Relaxed structures: P63/mmc Nd(0001) on P63mc AlN(0001)A

3 cells of Nd(0001) on 4 of AlN(0001)A, with [01-10] along [11-20]; the film is strained by −3.0% and −3.0% in the plane and +4.4% along its normal. The learned potential PET-MAD placed the film on the substrate, for up to three pairs of terminations. DFT then relaxed up to 6 Å on each side of the interface, with the rest of the substrate held and the rest of the film rigid, and the same atoms of each slab alone.

The interface (Al36N36Nd12), relaxed in r2SCAN+rVV10:
84
Lattice="6.2031 0 0 -3.1016 5.3721 0 0 0 46.08" pbc="T T F"
Al 4.652 2.683 6.582
N 4.652 1.018 7.424
N -0.111 3.517 7.427
N 3.21 3.516 7.426
N 1.548 0.893 7.668
Al 1.549 4.474 7.826
Al 0.085 1.739 8.184
Al 3.015 1.738 8.184
Al -1.552 4.575 8.184
N 1.549 4.475 9.841
N -0.009 1.795 10.047
N 3.11 1.794 10.048
N -1.552 4.465 10.048
Al 1.55 0.893 10.601
Al 4.651 0.88 10.584
Al 0.01 3.589 10.584
Al 3.088 3.586 10.582
N 1.551 0.895 12.478
N 4.652 0.895 12.478
N 0 3.581 12.478
N 3.102 3.581 12.478
Al 0 1.791 13.066
Al 3.102 1.791 13.066
Al -1.551 4.477 13.066
Al 1.551 4.477 13.066
N 0 1.791 14.964
N 3.102 1.791 14.964
N -1.551 4.477 14.964
N 1.551 4.477 14.964
Al 1.551 0.895 15.552
Al 4.652 0.895 15.552
Al 0 3.581 15.552
Al 3.102 3.581 15.552
N 1.551 0.895 17.449
N 4.652 0.895 17.449
N 0 3.581 17.449
N 3.102 3.581 17.449
Al 0 1.791 18.038
Al 3.102 1.791 18.038
Al -1.551 4.477 18.038
Al 1.551 4.477 18.038
N 0 1.791 19.935
N 3.102 1.791 19.935
N -1.551 4.477 19.935
N 1.551 4.477 19.935
Al 1.551 0.895 20.524
Al 4.652 0.895 20.524
Al 0 3.581 20.524
Al 3.102 3.581 20.524
N 1.551 0.895 22.421
N 4.652 0.895 22.421
N 0 3.581 22.421
N 3.102 3.581 22.421
Al -0.003 1.792 23.016
Al 3.105 1.792 23.014
Al -1.55 4.473 23.015
Al 1.55 4.477 23.014
N -0.002 1.792 24.917
N 3.104 1.792 24.912
N -1.55 4.474 24.913
N 1.549 4.477 24.902
Al 1.552 0.895 25.456
Al 4.651 0.88 25.522
Al 0.012 3.589 25.525
Al 3.089 3.589 25.517
N 1.554 0.895 27.37
N 4.65 0.931 27.402
N -0.034 3.563 27.408
N 3.135 3.563 27.393
Al -0.001 1.788 27.912
Al 3.104 1.796 27.909
Al -1.555 4.474 27.911
Nd 1.556 4.475 28.914
Nd 1.47 0.942 30.711
Nd -1.445 2.617 30.707
Nd 0.197 5.237 33.263
Nd 3.104 3.567 33.414
Nd 0.091 1.69 33.73
Nd 2.1 1.714 36.535
Nd -1.001 3.504 36.535
Nd 2.1 5.295 36.535
Nd 4.163 1.711 39.51
Nd 1.062 3.502 39.51
Nd -2.04 5.292 39.51

The strained slab of P63/mmc Nd(0001) alone (Nd12), relaxed in r2SCAN+rVV10:
12
Lattice="6.2031 0 0 -3.1016 5.3721 0 0 0 22.4" pbc="T T F"
Nd -1.558 4.457 6.836
Nd 4.629 0.857 6.901
Nd 1.564 2.634 6.854
Nd 2.601 0.913 9.738
Nd -0.485 2.718 9.705
Nd 2.618 4.496 9.704
Nd 4.641 0.878 12.829
Nd 1.539 2.669 12.829
Nd -1.562 4.459 12.829
Nd 0.5 0.875 15.804
Nd 3.602 2.666 15.804
Nd 0.5 4.456 15.804

The interface (Al36N36Nd12), relaxed in r2SCAN+rVV10:
84
Lattice="6.2031 0 0 -3.1016 5.3721 0 0 0 46.08" pbc="T T F"
N 1.55 0.866 6.856
N -0.026 3.592 6.856
N 3.122 3.594 6.853
Al -1.552 4.475 7.303
Al 0.213 1.912 7.389
Al 2.885 1.915 7.388
Al 1.548 4.227 7.388
N -0.023 1.776 9.244
N 3.123 1.777 9.242
N 1.55 4.501 9.242
N -1.551 4.476 9.272
Al 1.55 0.866 9.818
Al 4.651 0.894 9.843
Al -0.026 3.595 9.818
Al 3.126 3.595 9.818
N 1.551 0.895 11.715
N 4.652 0.895 11.715
N 0 3.581 11.715
N 3.102 3.581 11.715
Al 0 1.791 12.303
Al 3.102 1.791 12.303
Al -1.551 4.477 12.303
Al 1.551 4.477 12.303
N 0 1.791 14.2
N 3.102 1.791 14.2
N -1.551 4.477 14.2
N 1.551 4.477 14.2
Al 1.551 0.895 14.789
Al 4.652 0.895 14.789
Al 0 3.581 14.789
Al 3.102 3.581 14.789
N 1.551 0.895 16.686
N 4.652 0.895 16.686
N 0 3.581 16.686
N 3.102 3.581 16.686
Al 0 1.791 17.275
Al 3.102 1.791 17.275
Al -1.551 4.477 17.275
Al 1.551 4.477 17.275
N 0 1.791 19.172
N 3.102 1.791 19.172
N -1.551 4.477 19.172
N 1.551 4.477 19.172
Al 1.551 0.895 19.761
Al 4.652 0.895 19.761
Al 0 3.581 19.761
Al 3.102 3.581 19.761
N 1.551 0.895 21.658
N 4.652 0.895 21.658
N 0 3.581 21.658
N 3.102 3.581 21.658
Al 0 1.791 22.247
Al 3.102 1.791 22.247
Al -1.551 4.477 22.247
Al 1.551 4.477 22.247
N 0.001 1.797 24.134
N 3.087 1.776 24.125
N -1.546 4.484 24.132
N 1.557 4.481 24.236
Al 4.647 0.955 24.717
Al 3.155 3.541 24.709
Al -0.04 3.565 24.73
Al 1.54 0.894 24.78
N 4.64 0.933 26.617
N 3.15 3.53 26.603
N -0.007 3.597 26.643
N 1.508 0.888 26.659
Al 1.596 4.484 26.682
Al -0.024 1.801 27.326
Al 3.053 1.745 27.397
Al -1.566 4.48 27.393
N -0.094 2.001 29.153
Nd 0.947 4.048 29.718
Nd 1.243 0.591 30.335
Nd 4.233 2.425 30.441
Nd 5.256 0.503 33.321
Nd 2.114 2.45 33.314
Nd -0.815 4.172 33.309
Nd 1.12 0.509 36.293
Nd 4.222 2.299 36.293
Nd 1.12 4.09 36.293
Nd 3.183 0.506 39.268
Nd 0.082 2.296 39.268
Nd 3.183 4.087 39.268
